Relaxed structures: amorphous SiO2/HfO2 with an oxide layer of 75% Na and 25% Al

Each slab has the added oxide between SiO2 below and HfO2 above. Learned potentials melted, quenched and relaxed it. DFT then relaxed only its middle, for up to 12 steps.

A slab (Al2Hf24Na6O102Si24), relaxed in r2SCAN:
158
Lattice="10.5 0 0 0 10.5 0 0 0 28" pbc="T T F"
O 4.413 2.258 5.204
O 3.94 5.146 5.254
O 2.058 3.404 5.392
O 4.41 7.723 5.508
O 5.436 10.142 5.595
O 2.868 0.084 5.664
Si 3.628 3.621 5.737
O 1.858 6.798 5.663
O 9.622 7.086 5.712
O 0.536 1.276 5.901
O 7.02 7.79 5.869
Si 4.308 0.776 5.952
Si 3.434 6.524 5.989
O 0.703 9.109 6.082
O 10.113 3.799 6.233
Si 5.616 8.594 6.159
Si 0.883 2.815 6.321
O 7.891 5.193 6.342
Si 0.564 7.515 6.339
Si 1.424 10.497 6.401
Si 8.194 6.815 6.463
Si 8.693 3.921 7.006
O 8.135 2.381 7.054
O 3.928 3.719 7.326
O 4.317 1.161 7.544
O 3.536 6.479 7.599
O 1.507 2.741 7.838
O 5.439 8.671 7.775
O 0.491 7.145 7.936
O 1.609 0.13 8.023
O 8.406 7.182 8.043
O 6.822 0.281 8.072
Si 7.302 1.797 8.338
Si 4.563 2.6 8.281
O 6.127 2.892 8.379
O 8.848 4.271 8.567
Si 1.221 1.483 8.825
Si 6.03 9.64 8.926
O 10.114 1.445 9.001
Si 9.74 7.282 8.982
Si 3.477 6.184 9.201
O 2.616 4.836 9.628
O 5.031 5.985 9.737
O 4.113 2.732 9.816
O 7.043 8.796 9.85
O 7.791 1.826 9.891
O 2.814 7.482 9.868
O 9.774 8.593 9.904
O 4.976 10.304 9.989
Si 8.899 4.628 10.095
O 9.7 6.039 10.135
O 1.745 2.137 10.225
Si 9.35 1.788 10.376
Si 2.754 3.419 10.43
O 7.37 4.783 10.559
O 1.275 9.542 10.78
O 9.572 3.351 10.901
Si 6.045 5.646 10.957
Na 5.954 2.469 11.234
Si 2.223 8.275 11.17
O 9.561 0.555 11.344
Si 7.171 8.477 11.429
Si 10.184 9.476 11.408
Si 4.721 10.044 11.609
O 6.665 6.948 11.688
O 3.558 8.971 11.848
O 5.361 4.569 11.945
O 2.853 3.687 12.007
O 1.361 7.261 12.09
O 8.641 8.678 12.051
O 6.129 9.45 12.203
O 4.509 0.945 12.383
Na 9.615 6.63 12.553
Si 3.992 4.563 12.886
O 3.546 6.076 12.957
O 0.185 9.566 12.993
O 4.422 3.453 14.003
Hf 1.808 6.745 14.077
Na 8.61 9.665 14.25
Hf 4.361 1.511 14.342
Al 1.267 9.922 14.312
O 2.328 8.569 14.538
O 10.445 6.072 14.588
O 2.55 0.755 14.758
Na 1.35 3.414 14.896
O 5.779 0.311 14.951
O 2.68 5.303 15.106
Na 4.432 8.688 15.298
O 0.034 10.349 15.454
O 7.947 6.101 16.422
O 4.372 1.774 16.574
O 1.247 7.098 16.644
O 7.991 1.915 16.716
Hf 9.998 5.903 16.706
O 7.941 9.846 16.684
O 4.63 4.508 16.818
O 1.03 4.555 16.814
O 4.534 7.065 16.802
Hf 6.314 0.438 16.927
O 0.934 1.872 16.855
Hf 9.601 0.502 17.037
Hf 2.603 0.764 16.999
Hf 2.878 5.669 17.028
Hf 6.163 5.842 17.217
O 2.496 9.457 17.528
O 5.206 9.549 17.723
O 9.511 4.278 18.045
Hf 4.54 3.114 18.287
Hf 0.872 3.256 18.33
Hf 1.081 8.234 18.326
Na 8.155 8.29 18.268
O 10.221 9.651 18.27
Hf 8.011 3.036 18.371
Al 4.567 8.039 18.447
O 2.781 4.206 18.524
O 6.416 4.263 18.466
O 10.002 6.887 18.557
O 2.851 1.696 18.745
O 6.215 1.682 18.684
O 9.741 1.812 18.791
O 2.93 7.105 18.784
O 6.122 7.054 18.779
O 1.05 2.917 20.422
O 4.551 2.914 20.42
O 8.052 2.914 20.42
O 1.05 8.167 20.43
O 4.55 8.165 20.425
O 8.055 8.164 20.428
O 1.053 0.389 20.619
O 4.553 0.389 20.617
O 8.056 0.388 20.62
O 1.053 5.641 20.622
O 4.551 5.641 20.621
O 8.054 5.639 20.62
Hf 2.803 1.504 20.905
Hf 6.305 1.502 20.904
Hf 9.804 1.504 20.907
Hf 2.802 6.755 20.913
Hf 6.304 6.753 20.911
Hf 9.803 6.755 20.914
Hf 1.052 4.167 22.008
Hf 4.552 4.165 22.006
Hf 8.053 4.165 22.006
Hf 1.053 9.42 22.012
Hf 4.553 9.418 22.009
Hf 8.055 9.417 22.011
O 2.802 0.066 22.432
O 6.304 0.066 22.432
O 9.805 0.064 22.436
O 2.805 2.873 22.376
O 6.303 2.873 22.374
O 9.8 2.872 22.379
O 2.801 5.313 22.436
O 6.303 5.313 22.434
O 9.803 5.312 22.436
O 2.808 8.124 22.385
O 6.3 8.125 22.38
O 9.801 8.122 22.388

A slab (Al2Hf24Na6O102Si24), relaxed in r2SCAN:
158
Lattice="10.5 0 0 0 10.5 0 0 0 29" pbc="T T F"
O 0.461 9.756 5.449
O 0.655 1.933 5.554
O 9.621 7.134 5.644
O 3.019 0.403 5.881
O 9.746 4.379 5.948
Si 1.363 0.512 6.058
Si 9.87 8.713 6.142
O 8.379 9.39 6.132
Si 10.28 2.947 6.539
Si 9.252 5.818 6.592
O 5.738 10.232 6.561
Si 4.124 10.233 6.939
O 7.651 5.815 6.997
O 3.642 8.702 7
O 8.962 2.128 7.077
O 4.944 6.432 7.075
Si 7.14 9.61 7.189
O 2.16 6.698 7.538
O 0.056 8.493 7.595
O 1.25 0.537 7.674
Si 3.674 7.267 7.71
Si 6.43 6.566 7.79
O 0.745 3.134 7.854
O 10.139 5.967 7.948
O 6.796 8.162 7.853
Si 0.728 7.141 8.191
O 7.773 0.113 8.303
O 4.055 0.388 8.432
Si 8.644 1.46 8.529
Si 0.999 1.764 8.711
O 7.843 2.623 9.333
O 6.143 5.999 9.311
O 3.961 7.389 9.305
O 10.048 1.323 9.374
O 2.267 1.834 9.673
O 0.796 7.384 9.817
Si 3.791 0.848 10.014
Si 4.886 6.409 10.222
O 4.645 2.253 10.382
O 4.947 10.071 10.418
O 4.295 5.005 10.848
Si 7.855 2.916 10.906
Si 5.01 3.549 11.236
O 6.594 3.879 11.232
Si 0.563 7.924 11.332
O 5.299 7.378 11.437
O 2.943 0.457 11.453
Si 5.422 9.04 11.52
O 9.783 8.978 11.468
O 7.62 1.474 11.617
O 9.183 3.541 11.597
O 7.014 9.244 11.685
O 1.97 8.568 11.808
Na 1.761 2.322 11.964
O 0.197 6.743 12.4
Si 8.435 9.021 12.392
Si 2.875 9.729 12.51
O 4.6 3.354 12.813
O 4.433 9.237 12.823
O 8.315 7.592 13.147
Si 7.617 1.213 13.204
Si 9.513 3.584 13.225
Na 4.617 5.791 13.396
O 8.49 10.334 13.42
O 0.415 2.979 13.606
Si 9.589 6.648 13.615
O 6.079 1.193 13.72
O 9.152 5.094 13.707
O 8.338 2.537 13.902
O 2.25 10.188 13.891
Si 5.046 2.44 14.138
O 3.662 1.918 14.726
Na 10.339 0.759 14.82
O 10.009 7.311 14.993
O 5.899 3.353 15.142
Na 5.571 8.545 15.148
O 4.108 6.865 15.214
Al 3.041 0.358 15.315
Na 1.732 3.239 15.499
O 1.88 5.53 16.137
O 1.615 0.749 16.234
O 8.418 0.963 16.152
Hf 7.541 2.784 16.216
Si 2.857 6.869 16.162
O 1.881 8.173 16.219
O 4.408 10.138 16.165
O 8.955 4.096 16.465
Al 0.172 7.883 16.458
O 10.151 9.299 17.441
O 6.646 1.438 17.828
O 6.867 3.896 17.82
O 3.276 6.698 17.809
O 10.322 6.712 17.794
O 6.842 9.31 17.773
O 7.104 6.57 17.922
Hf 5.149 0.022 17.963
Hf 8.456 0.068 17.983
Na 5.09 5.233 17.977
Hf 1.347 0.193 18.094
O 10.193 1.321 18.085
Hf 1.548 5.301 18.144
O 3.288 0.865 18.247
Hf 8.511 5.107 18.196
O 2.63 3.702 18.291
O 10.491 4.232 18.675
O 4.823 8.98 19.204
Hf 6.794 7.831 19.346
O 1.603 8.964 19.28
Hf 6.634 2.695 19.528
Hf 10.21 7.897 19.507
Hf 3.424 2.406 19.561
Hf 10.038 2.555 19.624
Hf 3.352 7.713 19.573
O 8.6 9.031 19.553
O 4.948 3.68 19.687
O 8.368 3.777 19.796
O 8.412 1.211 19.884
O 1.447 1.474 19.949
O 1.593 6.391 19.937
O 5.141 1.139 19.959
O 8.672 6.498 19.962
O 5.056 6.611 20.01
O 3.282 2.396 21.635
O 6.784 2.397 21.636
O 10.285 2.394 21.638
O 3.285 7.646 21.633
O 6.788 7.647 21.632
O 10.288 7.647 21.631
O 3.285 5.119 21.831
O 6.783 5.119 21.83
O 10.282 5.119 21.832
O 3.284 10.369 21.828
O 6.787 10.371 21.83
O 10.284 10.368 21.831
Hf 1.534 0.983 22.119
Hf 5.035 0.984 22.117
Hf 8.536 0.984 22.121
Hf 1.534 6.233 22.116
Hf 5.035 6.234 22.117
Hf 8.532 6.233 22.118
Hf 3.284 3.646 23.22
Hf 6.782 3.647 23.22
Hf 10.283 3.647 23.222
Hf 3.284 8.897 23.218
Hf 6.785 8.898 23.218
Hf 10.285 8.895 23.219
O 1.534 2.351 23.592
O 5.034 2.35 23.59
O 8.536 2.352 23.593
O 1.534 4.793 23.643
O 5.034 4.793 23.644
O 8.531 4.793 23.646
O 1.534 7.601 23.587
O 5.037 7.603 23.588
O 8.535 7.602 23.589
O 1.535 10.042 23.645
O 5.034 10.043 23.642
O 8.534 10.044 23.647

A slab (Al2Hf24Na6O102Si24), relaxed in r2SCAN:
158
Lattice="10.5 0 0 0 10.5 0 0 0 28" pbc="T T F"
O 3.448 8.718 5.106
O 6.03 9.548 5.236
O 0.634 7.739 5.261
O 8.596 8.468 5.595
O 4.009 0.845 5.703
Si 2.166 7.961 5.832
Si 4.506 9.771 5.818
O 7.993 0.663 5.868
O 9.42 3.087 5.986
Si 7.485 9.611 6.009
O 9.349 5.873 6.078
O 2.666 6.396 6.058
O 3.148 3.468 6.17
Si 9.773 7.464 6.151
O 10.472 0.589 6.252
Si 9.185 1.55 6.546
Si 3.411 1.947 6.765
Si 9.834 4.478 6.791
Si 2.521 4.906 6.766
O 0.948 4.583 6.94
O 1.863 9.152 6.947
Si 1.078 0.036 7.308
O 2.069 1.305 7.423
O 4.611 9.432 7.415
O 7.209 9.273 7.572
O 10.144 7.732 7.727
O 8.902 1.745 8.146
O 4.399 2.02 8.063
O 3.348 5.159 8.124
O 9.188 4.302 8.28
Si 5.838 8.989 8.37
O 0.243 10.16 8.648
O 5.655 7.423 8.758
Si 10.067 8.704 9.053
Si 9.246 2.989 9.213
Si 4.85 1.103 9.383
O 5.748 10.195 9.427
Si 3.538 5.045 9.719
Na 2.554 8.771 9.713
O 0.211 2.999 9.936
O 8.703 9.044 9.851
O 5.182 5.026 9.967
O 3.516 0.519 10.119
Si 5.196 6.657 10.134
O 0.528 7.904 10.058
O 5.798 2.063 10.236
O 8.116 3.261 10.342
O 3.508 6.661 10.25
O 2.646 3.945 10.471
O 8.164 0.837 10.885
O 0.743 5.509 10.899
Si 1.055 3.933 10.998
Si 7.198 2.118 11.07
Si 8.504 9.813 11.291
Si 0.047 6.92 11.351
O 5.842 7.271 11.43
O 9.025 6.809 11.61
Si 3.457 0.14 11.743
O 1.977 9.985 11.803
O 4.505 9.395 12.054
O 7.222 9.361 12.155
O 9.857 9.818 12.185
Na 8.311 4.812 12.393
O 3.755 1.47 12.515
O 0.753 3.406 12.48
O 0.944 7.715 12.507
Si 5.862 8.554 12.467
O 6.857 2.479 12.574
Si 0.803 9.326 12.745
Na 3.101 6.899 13.047
Hf 5.188 2.175 13.715
O 5.861 7.982 13.942
O 1.664 5.397 13.968
Si 1.084 3.863 14.066
O 7.408 5.176 14.269
O 1.089 9.759 14.257
O 2.235 2.928 14.64
O 5.455 0.717 14.837
O 4.785 3.715 14.789
O 10.304 3.94 15.05
Hf 7.128 6.789 15.095
O 2.479 7.708 15.127
Na 7.416 9.996 15.279
Al 1.837 6.152 15.543
O 8.8 7.748 15.459
Si 1.994 9.21 15.532
Al 3.373 3.598 15.812
O 3.28 10.021 15.947
Na 6.637 4.019 16.03
O 2.865 5.134 16.523
O 6.1 6.28 16.701
O 0.62 6.197 16.813
Na 4.512 7.821 16.843
O 0.967 9.146 16.82
O 6.201 2.033 16.892
Hf 4.751 0.629 16.985
O 3.543 2.365 17.013
O 6.025 9.524 17.002
Hf 10.041 4.237 17.081
O 8.901 9.785 17.153
O 0.732 2.416 17.267
Hf 9.69 7.744 17.274
O 8.622 5.645 17.395
O 8.683 2.803 17.523
Hf 9.731 0.988 17.771
O 2.988 7.553 18.423
O 3.158 0.375 18.509
Hf 2.248 2.258 18.594
Hf 6.972 2.376 18.636
Hf 2.07 5.713 18.621
Hf 6.926 6.163 18.553
Hf 7.154 9.499 18.63
O 8.264 7.784 18.66
Hf 1.985 9.207 18.701
O 0.4 4.48 18.935
O 5.73 0.713 19.047
O 3.03 4.085 19.007
O 6.244 4.253 18.97
O 0.628 0.591 19.099
O 8.289 0.787 19.087
O 0.438 7.818 19.058
O 5.819 7.773 19.118
O 1.693 2.472 20.732
O 6.943 2.462 20.733
O 1.696 5.96 20.727
O 6.945 5.964 20.73
O 1.695 9.463 20.731
O 6.946 9.458 20.732
O 4.418 2.461 20.926
O 9.666 2.466 20.923
O 4.42 5.961 20.923
O 9.669 5.964 20.92
O 4.42 9.46 20.923
O 9.671 9.467 20.926
Hf 0.284 0.717 21.216
Hf 5.534 0.711 21.217
Hf 0.287 4.215 21.213
Hf 5.535 4.213 21.216
Hf 0.287 7.713 21.211
Hf 5.538 7.711 21.216
Hf 2.95 2.463 22.314
Hf 8.2 2.463 22.316
Hf 2.951 5.961 22.312
Hf 8.203 5.962 22.313
Hf 2.951 9.46 22.314
Hf 8.201 9.461 22.315
O 1.657 0.718 22.685
O 4.097 0.71 22.739
O 6.907 0.712 22.686
O 9.348 0.714 22.741
O 1.658 4.219 22.689
O 4.1 4.212 22.74
O 6.91 4.215 22.686
O 9.351 4.213 22.739
O 1.659 7.712 22.683
O 4.1 7.711 22.74
O 6.91 7.713 22.69
O 9.351 7.712 22.736

A slab (Al2Hf24Na6O102Si24), relaxed in r2SCAN:
158
Lattice="10.5 0 0 0 10.5 0 0 0 28" pbc="T T F"
O 6.463 9.793 5.134
O 0.962 0.732 5.187
O 8.982 10.395 5.195
O 3.79 0.089 5.415
O 9.45 2.54 5.436
O 8.366 7.775 5.372
O 7.145 3.904 5.515
O 9.337 5.275 5.745
Si 7.912 9.303 5.713
Si 9.97 1.032 5.795
O 4.889 5.607 5.818
O 4.597 8.189 5.862
Si 5.062 9.721 5.972
Si 2.286 0.317 6.051
O 4.737 3.018 6.058
Si 8.681 3.822 6.083
Si 5.747 4.28 6.25
Si 9.066 6.73 6.427
Si 4.341 6.861 6.723
O 0.046 7.358 6.757
O 1.889 9.407 6.763
O 2.49 1.681 6.925
O 2.732 6.909 7.068
Si 3.699 2.698 7.248
Si 1.471 7.931 7.32
O 7.829 9.237 7.347
O 9.979 0.842 7.411
O 5.452 10.163 7.511
O 8.748 3.639 7.702
O 8.011 6.479 7.686
O 3.157 4.156 7.788
O 6.177 4.528 7.8
O 5.326 6.929 8.032
O 0.675 4.201 8.426
Si 6.609 5.971 8.407
Si 6.807 9.943 8.401
O 4.516 2.015 8.466
O 7.666 0.785 8.852
Si 9.321 0.837 8.889
O 1.286 8.238 8.909
Si 2.125 3.845 8.995
Si 9.727 3.772 9.01
O 2.243 2.287 9.57
O 9.661 2.259 9.629
O 9.807 9.971 9.596
Si 3.697 1.538 9.79
O 6.346 9.331 9.792
O 6.373 5.959 10.049
O 3.893 10.438 9.975
O 2.63 4.824 10.116
Si 0.411 8.875 10.123
O 9.585 4.924 10.158
O 4.431 7.843 10.603
O 10.144 7.564 10.732
Si 4.939 9.368 10.682
Na 6.6 1.291 11.07
O 4.318 2.2 11.151
Si 5.344 6.615 11.216
O 1.299 9.697 11.192
Si 10.168 6.027 11.271
Si 2.658 5.07 11.692
O 4.146 5.686 11.889
O 1.188 5.763 11.91
O 5.41 9.851 12.126
O 10.238 1.053 12.351
O 6.261 7.127 12.421
O 9.134 5.873 12.465
Si 1.053 0.117 12.563
Si 3.512 2.316 12.59
O 2.62 3.703 12.598
O 2.443 1.114 12.753
O 7.271 2.076 12.989
Al 8.791 1.106 13.363
O 8.05 10.03 13.547
Hf 6.501 8.805 13.64
O 4.684 2.43 13.703
O 0.983 9.686 13.83
Si 6.264 2.756 14.071
Hf 8.141 5.665 14.118
O 6.62 4.329 14.222
Na 0.557 3.425 14.343
Na 9.692 8.589 14.338
O 7.721 7.462 14.608
O 9.31 2.022 14.75
O 5.249 9.114 15.094
O 9.725 5.168 15.167
Na 2.619 10.107 15.169
O 6.482 2.104 15.6
Al 8.207 2.031 16.054
O 1.04 3.439 16.943
O 3.721 0.141 17.036
O 8.792 0.654 17.003
O 3.6 7.363 16.962
O 1.088 0.244 17.1
O 3.956 3.384 17.098
O 8.854 3.385 17.08
Na 5.029 5.506 17.109
Hf 4.981 8.829 17.077
Hf 10.218 5.143 17.162
O 9.365 6.955 17.182
Na 10.27 8.981 17.355
Hf 4.991 1.686 17.464
O 6.503 7.712 17.548
Hf 0.09 1.814 17.627
O 6.149 10.385 17.775
O 1.454 5.59 18.109
O 6.665 2.147 18.5
Hf 2.625 3.713 18.537
O 6.793 5.295 18.453
Hf 7.975 7.025 18.59
Hf 7.817 0.236 18.724
Hf 2.666 7.15 18.695
Hf 2.444 10.488 18.681
Hf 7.793 3.721 18.821
O 1.443 8.728 18.782
O 1.481 1.913 19.026
O 9.317 5.194 19.1
O 3.998 8.899 19.121
O 8.736 8.946 19.089
O 3.979 1.791 19.165
O 9.2 1.836 19.227
O 3.764 5.328 19.197
O 2.739 0.109 20.827
O 7.992 0.115 20.813
O 2.74 3.598 20.834
O 7.993 3.61 20.813
O 2.742 7.096 20.826
O 7.995 7.108 20.81
O 0.017 0.111 21.023
O 5.263 0.111 21.011
O 0.018 3.609 21.026
O 5.265 3.608 21.016
O 0.021 7.111 21.017
O 5.266 7.107 21.007
Hf 4.145 1.858 21.313
Hf 9.402 1.861 21.305
Hf 4.148 5.357 21.312
Hf 9.403 5.361 21.301
Hf 4.149 8.857 21.304
Hf 9.405 8.86 21.302
Hf 1.485 0.106 22.414
Hf 6.733 0.111 22.396
Hf 1.483 3.606 22.418
Hf 6.737 3.611 22.398
Hf 1.485 7.106 22.411
Hf 6.736 7.11 22.393
O 0.333 1.858 22.842
O 2.776 1.851 22.791
O 5.585 1.86 22.832
O 8.024 1.864 22.77
O 0.332 5.361 22.838
O 2.775 5.355 22.786
O 5.585 5.364 22.832
O 8.025 5.364 22.765
O 0.334 8.858 22.839
O 2.776 8.852 22.775
O 5.585 8.86 22.826
O 8.024 8.861 22.763

A slab (Al2Hf24Na6O102Si24), relaxed in r2SCAN:
158
Lattice="10.5 0 0 0 10.5 0 0 0 28" pbc="T T F"
O 3.967 4.629 5.118
O 3.258 1.998 5.353
O 1.226 3.705 5.409
O 4.621 7.228 5.451
Si 2.859 3.557 5.713
O 6.643 5.344 5.781
Si 5.016 5.669 5.865
O 6.356 9.007 6.115
O 9.648 1.973 6.181
O 9.304 4.615 6.161
O 8.404 7.239 6.219
O 3.869 9.921 6.17
O 8.76 9.915 6.342
Si 10.417 3.417 6.391
Si 4.815 8.59 6.385
Si 8.084 5.656 6.546
Si 3.644 0.997 6.6
Si 7.81 8.662 6.747
Si 8.967 0.831 7.13
O 5.014 1.647 7.188
O 2.965 3.715 7.324
O 4.716 5.544 7.443
O 2.458 1.23 7.742
O 7.546 1.38 7.688
O 0.539 3.223 7.91
O 4.599 8.04 7.914
O 2.336 6.853 8.098
O 8.011 5.58 8.174
Si 6.07 1.26 8.335
Si 2.073 2.758 8.276
Si 3.93 6.607 8.34
O 9.85 0.458 8.424
O 7.625 8.585 8.38
O 5.637 10.237 8.704
O 10.43 6.488 8.898
O 0.984 8.976 8.99
Si 1.223 7.399 9.172
Si 9.035 5.821 9.382
Si 6.851 9.429 9.552
Si 10.451 10.064 9.646
O 6.06 2.269 9.659
O 2.347 2.848 9.89
O 4.154 6.29 9.922
O 9.431 4.384 9.983
O 7.507 0.258 10.275
O 0.934 0.677 10.362
Na 4.475 3.869 10.527
O 8.136 6.511 10.493
O 9.516 9.253 10.588
O 1.772 6.977 10.681
O 6.405 8.421 10.741
Si 6.996 1.647 10.894
Si 1.448 2.008 11.038
Si 3.279 6.755 11.264
O 8.155 2.645 11.43
Si 9.394 3.727 11.434
O 0.314 2.997 11.606
Si 7.168 7.228 11.551
O 5.995 1.45 12.141
O 6.078 6.123 12.138
O 3.686 8.021 12.136
O 3.585 5.46 12.261
O 2.327 1.637 12.353
Na 10.257 8.657 12.486
O 9.196 4.724 12.688
O 8.127 7.593 12.776
O 0.013 0.648 13.205
Si 4.951 5.626 13.225
O 7.893 0.188 13.42
Si 6.344 0.665 13.546
Si 1.595 0.848 13.604
Al 8.888 6.249 13.592
O 5.386 9.892 13.663
O 2.28 9.909 13.827
Na 7.63 3.487 13.902
O 5.275 4.22 13.92
Hf 3.891 8.776 14.014
O 10.398 6.862 14.242
Si 9.276 0.375 14.259
O 4.684 6.774 14.374
O 6.107 1.717 14.733
O 7.772 5.688 14.82
O 1.656 1.752 14.934
Na 0.567 4.494 14.864
O 9.731 9.556 15.031
O 9.004 1.693 15.162
Al 0.076 8.101 15.489
Hf 5.136 3.183 15.765
O 4.164 8.655 16.051
O 1.575 8.297 16.315
O 4.257 4.886 16.459
Hf 5.007 6.83 16.5
O 9.297 4.224 16.622
Hf 8.225 6.053 16.68
O 6.827 7.932 16.722
O 3.847 2.243 16.834
O 1.657 4.015 16.816
O 9.631 7.433 16.823
Hf 1.854 1.945 16.892
Hf 8.463 2.064 17.038
O 6.72 3.217 17.006
O 7.556 0.42 17.619
O 10.394 1.979 17.636
O 6.435 5.773 17.644
Hf 2.839 8.803 17.723
O 2.341 0.245 17.829
O 3.593 6.785 17.932
Hf 2.98 4.78 18.195
Hf 6.922 9.174 18.253
Hf 10.392 4.067 18.384
O 1.112 5.743 18.596
O 8.922 5.657 18.698
Hf 6.75 4.277 18.82
Hf 10.296 7.271 18.758
O 5.012 9.121 18.834
Na 4.278 1.045 18.91
Na 0.285 0.3 19.135
O 8.472 3.145 19.059
O 1.717 3.279 19.138
O 4.875 3.788 19.123
O 1.346 8.523 19.135
O 8.604 8.523 19.163
O 3.27 1.846 20.814
O 6.767 1.848 20.813
O 10.266 1.846 20.81
O 3.27 7.096 20.813
O 6.763 7.097 20.815
O 10.268 7.095 20.81
O 3.271 4.373 21.006
O 6.765 4.374 21.007
O 10.27 4.371 21.005
O 3.271 9.623 21.006
O 6.766 9.625 21.005
O 10.268 9.623 21.005
Hf 1.52 3.257 21.293
Hf 5.018 3.256 21.297
Hf 8.517 3.257 21.294
Hf 1.518 8.508 21.292
Hf 5.019 8.506 21.295
Hf 8.517 8.508 21.294
Hf 3.271 0.592 22.397
Hf 6.769 0.594 22.397
Hf 10.269 0.596 22.394
Hf 3.27 5.843 22.396
Hf 6.767 5.842 22.398
Hf 10.27 5.843 22.393
O 1.514 1.889 22.767
O 5.022 1.887 22.773
O 8.52 1.887 22.769
O 1.521 4.695 22.82
O 5.016 4.692 22.828
O 8.518 4.693 22.82
O 1.516 7.137 22.763
O 5.018 7.136 22.771
O 8.52 7.134 22.764
O 1.521 9.947 22.818
O 5.019 9.944 22.824
O 8.517 9.945 22.82

A slab (Al2Hf24Na6O102Si24), relaxed in r2SCAN:
158
Lattice="10.5 0 0 0 10.5 0 0 0 29" pbc="T T F"
O 2.502 4.258 5.435
O 5.231 5.897 5.657
O 10.445 3.09 5.853
Si 3.899 4.96 6.084
O 7.493 2.953 6.279
O 7.966 6.501 6.314
Si 1.437 3.488 6.448
O 4.702 3.563 6.412
Si 9.06 3.06 6.794
Si 6.396 6.218 6.801
O 0.376 6.528 6.826
O 2.119 2.193 7.112
O 3.147 6.063 7.057
Si 6.14 3.351 7.161
Si 9.309 6.097 7.196
O 9.16 4.525 7.438
O 6.425 4.864 7.738
Si 1.668 5.991 7.747
O 5.918 7.503 7.657
O 9.197 1.808 7.827
O 1.319 4.409 7.808
O 5.834 2.175 8.231
O 5.696 10.062 8.395
O 3.481 0.656 8.477
O 9.209 6.753 8.645
Si 2.323 1.757 8.664
Si 6.169 8.598 8.816
Si 5.029 0.92 8.895
O 7.749 8.847 9.007
O 0.892 1.212 9.186
O 1.892 6.64 9.227
Si 9.854 1.72 9.309
Na 4.168 5.452 9.592
O 3.018 2.829 9.711
O 9.948 3.255 9.73
Si 8.903 7.903 9.684
O 10.1 8.937 10.035
O 5.404 8.228 10.241
O 9.113 0.808 10.389
O 4.909 1.223 10.508
O 0.18 5.523 10.874
Si 1.655 6.301 10.901
O 8.357 7.165 11.02
Si 3.888 2.399 11.051
Si 10.106 4.067 11.11
Si 9.761 10.047 11.179
O 2.834 5.323 11.295
O 5.546 6.015 11.469
O 4.823 3.547 11.66
O 8.587 4.05 11.67
O 1.469 7.644 11.7
Si 5.447 7.605 11.754
O 0.592 3.2 12.054
Na 2.553 9.441 12.097
O 8.634 9.449 12.146
O 2.878 1.868 12.199
O 0.459 10.482 12.175
Si 5.253 4.824 12.531
Si 8.245 7.912 12.463
O 6.647 8.09 12.711
O 4.2 7.891 12.785
Si 1.724 2.694 13.059
Si 8.077 3.788 13.177
O 6.612 4.474 13.296
O 7.992 2.19 13.479
O 8.999 7.254 13.687
Si 0.393 0.177 13.832
O 4.285 5.433 13.77
Na 0.875 7.411 13.793
O 0.982 1.659 14.067
O 2.291 3.766 14.081
O 9.123 4.439 14.173
Si 4.095 7.074 14.252
O 9.367 0.118 14.379
O 1.398 9.623 14.469
Si 8.413 1.379 14.814
Al 9.131 5.99 14.941
Al 3.664 4.178 15.047
O 2.77 7.456 15.051
Na 6.237 9.413 15.053
O 4.885 2.991 15.199
O 5.387 7.316 15.15
Na 0.407 3.551 15.536
O 0.247 6.026 15.576
O 7.111 0.918 15.677
O 4.204 0.131 15.811
O 9.236 2.191 15.932
O 7.845 6.035 16.061
Hf 2.606 9.482 16.206
O 3.29 5.123 16.441
Hf 5.241 1.648 16.543
Hf 6.309 6.748 16.874
Hf 1.558 6.226 17.003
O 0.963 8.232 17.218
O 6.738 8.622 17.203
O 1.584 0.217 17.392
O 1.314 4.205 17.535
O 3.694 8.457 17.531
Hf 8.361 1.619 17.651
O 4.004 2.456 17.838
O 7.081 3.19 17.785
O 5.335 5.401 18.022
O 8.991 10.208 17.971
O 6.515 0.695 18.369
Hf 0.396 9.635 18.444
Hf 3.527 4.271 18.518
O 9.868 2.244 18.701
O 0.032 6.081 18.68
O 7.496 6.497 18.838
O 2.795 6.227 18.86
Hf 7.117 9.383 18.907
Hf 0.251 3.913 19.156
Hf 6.79 4.513 19.166
Hf 3.478 7.99 19.408
Na 4.594 1.343 19.806
Hf 9.171 6.624 19.903
O 8.899 8.652 19.891
O 5.32 8.88 19.871
O 1.808 9.014 19.867
O 2.028 3.729 19.955
O 5.116 3.823 19.957
O 8.802 4.491 19.968
O 0.054 2.321 21.589
O 3.551 2.321 21.589
O 7.053 2.324 21.588
O 0.055 7.572 21.591
O 3.552 7.572 21.592
O 7.056 7.572 21.591
O 0.059 4.848 21.785
O 3.558 4.848 21.785
O 7.059 4.85 21.783
O 0.058 10.097 21.785
O 3.557 10.097 21.785
O 7.058 10.098 21.782
Hf 1.808 3.733 22.075
Hf 5.308 3.734 22.072
Hf 8.808 3.735 22.073
Hf 1.807 8.983 22.076
Hf 5.307 8.985 22.074
Hf 8.807 8.985 22.075
Hf 0.058 1.07 23.173
Hf 3.558 1.07 23.173
Hf 7.058 1.071 23.171
Hf 0.06 6.319 23.175
Hf 3.56 6.318 23.175
Hf 7.059 6.319 23.174
O 1.804 2.363 23.548
O 5.305 2.364 23.544
O 8.805 2.364 23.544
O 5.305 7.614 23.547
O 8.807 7.614 23.548
O 1.81 5.171 23.6
O 5.31 5.173 23.599
O 8.809 5.173 23.598
O 1.805 7.613 23.55
O 1.808 10.422 23.599
O 5.309 10.423 23.598
O 8.808 10.422 23.598
